Relaxed structures: Pm-3m TiRe(100) on Pm-3n W(100)

5 cells of TiRe(100) on 2 of W(100), with [02-1] along [011]; the film is strained by +2.9% and +2.9% in the plane and −2.9% along its normal. The learned potential PET-MAD placed the film on the substrate, for up to three pairs of terminations. DFT then relaxed up to 6 Å on each side of the interface, with the rest of the substrate held and the rest of the film rigid, and the same atoms of each slab alone.

The interface (20 Re, 20 Ti and 40 W atoms), relaxed in r2SCAN+rVV10:
80
Lattice="5.037 5.037 0 -5.037 5.037 0 0 0 38.4" pbc="T T F"
W -0.005 2.516 7.462
W -0.005 7.553 7.462
W -5.035 5.037 8.425
W 0.002 5.037 8.425
W -2.515 3.786 8.666
W 2.522 3.786 8.666
W -2.516 6.285 8.665
W 2.521 6.285 8.665
W 0 2.517 9.841
W 0 7.554 9.841
W -2.518 2.519 11.113
W 2.519 2.519 11.113
W -3.785 5.037 11.091
W -1.247 5.035 11.091
W 1.252 5.037 11.091
W 3.79 5.035 11.091
W 0.001 2.517 12.377
W 0.001 7.554 12.377
W 0 0 13.617
W -2.518 3.778 13.617
W 2.519 3.778 13.617
W 0 5.037 13.617
W -2.518 6.296 13.617
W 2.519 6.296 13.617
W 0.005 2.517 14.882
W -0.004 7.555 14.943
W -3.792 5.04 16.139
W -1.258 5.047 16.116
W 1.246 5.019 16.133
W 3.792 5.023 16.139
W -2.513 7.534 16.097
W 2.513 7.535 16.057
W 0 2.496 17.429
W 0.018 7.593 17.571
W -2.466 3.753 18.363
W 2.499 3.789 18.48
W 2.58 6.23 18.482
W -2.625 6.324 18.578
W -0.064 5.221 18.766
W 0.007 9.938 18.978
Re -0.493 2.363 19.895
Re 1.558 7.472 20.445
Re -1.067 7.766 20.429
Re -1.994 4.866 20.623
Re 1.076 4.06 20.695
Ti 3.049 5.228 21.821
Ti 1.844 1.984 21.991
Ti -0.093 6.067 22.124
Ti 0.797 9.201 22.091
Ti -1.161 3.105 22.272
Re 1.859 7.136 23.529
Re -1.171 8.136 23.468
Re -0.132 1.093 23.577
Re 0.95 4.119 23.563
Re -2.159 5.127 23.596
Ti 2.895 5.114 25.033
Ti 1.906 2.109 25.057
Ti -1.147 3.112 25.118
Ti -0.114 6.138 25.078
Ti 0.855 9.144 25.073
Re -0.127 1.088 26.586
Re 0.88 4.11 26.586
Re -2.142 5.118 26.586
Re 1.888 7.133 26.586
Re -1.135 8.14 26.586
Ti 1.89 2.099 28.064
Ti -1.132 3.106 28.064
Ti 2.897 5.121 28.064
Ti -0.125 6.128 28.064
Ti 0.882 9.151 28.064
Re -0.128 1.087 29.698
Re 0.879 4.11 29.698
Re -2.143 5.117 29.698
Re 1.886 7.132 29.698
Re -1.136 8.139 29.698
Ti 1.889 2.094 31.001
Ti -1.133 3.101 31.001
Ti 2.896 5.116 31.001
Ti -0.126 6.123 31.001
Ti 0.881 9.146 31.001

The strained slab of Pm-3m TiRe(100) alone (20 Re and 20 Ti atoms), relaxed in r2SCAN+rVV10:
40
Lattice="5.037 5.037 0 -5.037 5.037 0 0 0 24" pbc="T T F"
Re 0.16 0.705 6.815
Re -2.5 4.814 6.812
Re 1.622 7.499 6.814
Re -0.754 8.426 6.811
Re 0.892 4.097 7.191
Ti 1.987 1.989 8.23
Ti -1.216 3.003 8.233
Ti 2.998 5.198 8.233
Ti -0.202 6.211 8.229
Ti 0.891 9.138 8.575
Re 0.891 4.1 9.572
Re -0.115 1.112 9.801
Re -2.095 5.107 9.8
Re 1.898 7.089 9.801
Re -1.159 8.13 9.8
Ti 1.901 2.083 11.308
Ti -1.125 3.09 11.308
Ti 2.907 5.11 11.308
Ti -0.119 6.117 11.307
Ti 0.891 9.137 11.386
Re -0.115 1.079 12.82
Re 0.892 4.101 12.82
Re -2.13 5.108 12.82
Re 1.899 7.123 12.82
Re -1.123 8.131 12.82
Ti 1.902 2.089 14.298
Ti -1.121 3.097 14.298
Ti 2.909 5.111 14.298
Ti -0.113 6.119 14.298
Ti 0.894 9.141 14.298
Re -0.117 1.078 15.932
Re 0.891 4.1 15.932
Re -2.131 5.108 15.932
Re 1.898 7.122 15.932
Re -1.124 8.13 15.932
Ti 1.9 2.084 17.236
Ti -1.122 3.092 17.236
Ti 2.908 5.106 17.236
Ti -0.114 6.114 17.236
Ti 0.893 9.136 17.236

The interface (20 Re, 20 Ti and 40 W atoms), relaxed in r2SCAN+rVV10:
80
Lattice="5.037 5.037 0 -5.037 5.037 0 0 0 36" pbc="T T F"
W -2.518 2.518 6.579
W -2.518 7.556 6.579
W -3.766 5.031 6.703
W -1.25 5.04 6.7
W 1.271 5.031 6.703
W 3.787 5.04 6.7
W 0 2.517 7.563
W 0 7.554 7.563
W -2.516 3.767 9.03
W 2.521 3.767 9.03
W -5.035 5.037 9.037
W 0.002 5.037 9.037
W -2.519 6.304 9.031
W 2.518 6.304 9.031
W 0.001 2.518 10.204
W 0.001 7.555 10.204
W -2.519 2.519 11.506
W 2.519 2.519 11.506
W -3.778 5.037 11.506
W -1.259 5.037 11.506
W 1.259 5.037 11.506
W 3.778 5.037 11.506
W 0.002 2.526 12.737
W 0.002 7.55 12.761
W -2.524 3.786 13.998
W 2.521 3.779 14.018
W 0.01 5.049 14.016
W -2.507 6.302 14.023
W 2.521 6.297 14.022
W -0.002 10.07 14.006
W -0.004 2.507 15.257
W 0.004 7.58 15.345
W 2.514 2.554 16.512
W -1.238 5.006 16.476
W 3.789 5.006 16.52
W -3.758 5.107 16.495
W 2.5 7.566 16.503
W 1.26 5.052 16.556
W -0.191 2.489 17.809
W 0.191 7.647 17.971
Re -2.354 4.057 18.787
Re 2.45 6.122 18.821
Re -1.918 6.589 18.77
Re -4.91 5.13 18.938
Re 1.534 3.568 19.076
Ti -0.007 5.266 20.347
Ti -0.901 2.209 20.547
Ti 3.32 4.135 20.611
Ti 1.13 8.071 20.608
Ti -3.095 6.111 20.795
Re 1.077 3.219 21.958
Re -1.935 4.127 22.017
Re 2.128 6.132 21.98
Re -0.935 7.122 22.021
Re 0.069 0.098 22.075
Ti 0.085 5.151 23.512
Ti -0.945 2.15 23.556
Ti 3.095 4.144 23.564
Ti -2.944 6.161 23.602
Ti 1.098 8.136 23.571
Re 0.087 0.119 25.068
Re 1.095 3.141 25.068
Re -1.927 4.149 25.068
Re 2.102 6.164 25.068
Re -0.92 7.171 25.068
Ti -0.918 2.137 26.546
Ti 3.112 4.152 26.546
Ti 0.089 5.159 26.546
Ti -2.933 6.167 26.546
Ti 1.097 8.181 26.546
Re 0.086 0.118 28.18
Re 1.093 3.141 28.18
Re -1.929 4.148 28.18
Re 2.101 6.163 28.18
Re -0.921 7.17 28.18
Ti -0.919 2.132 29.484
Ti 3.111 4.147 29.484
Ti 0.088 5.154 29.484
Ti -2.934 6.162 29.484
Ti 1.096 8.176 29.484
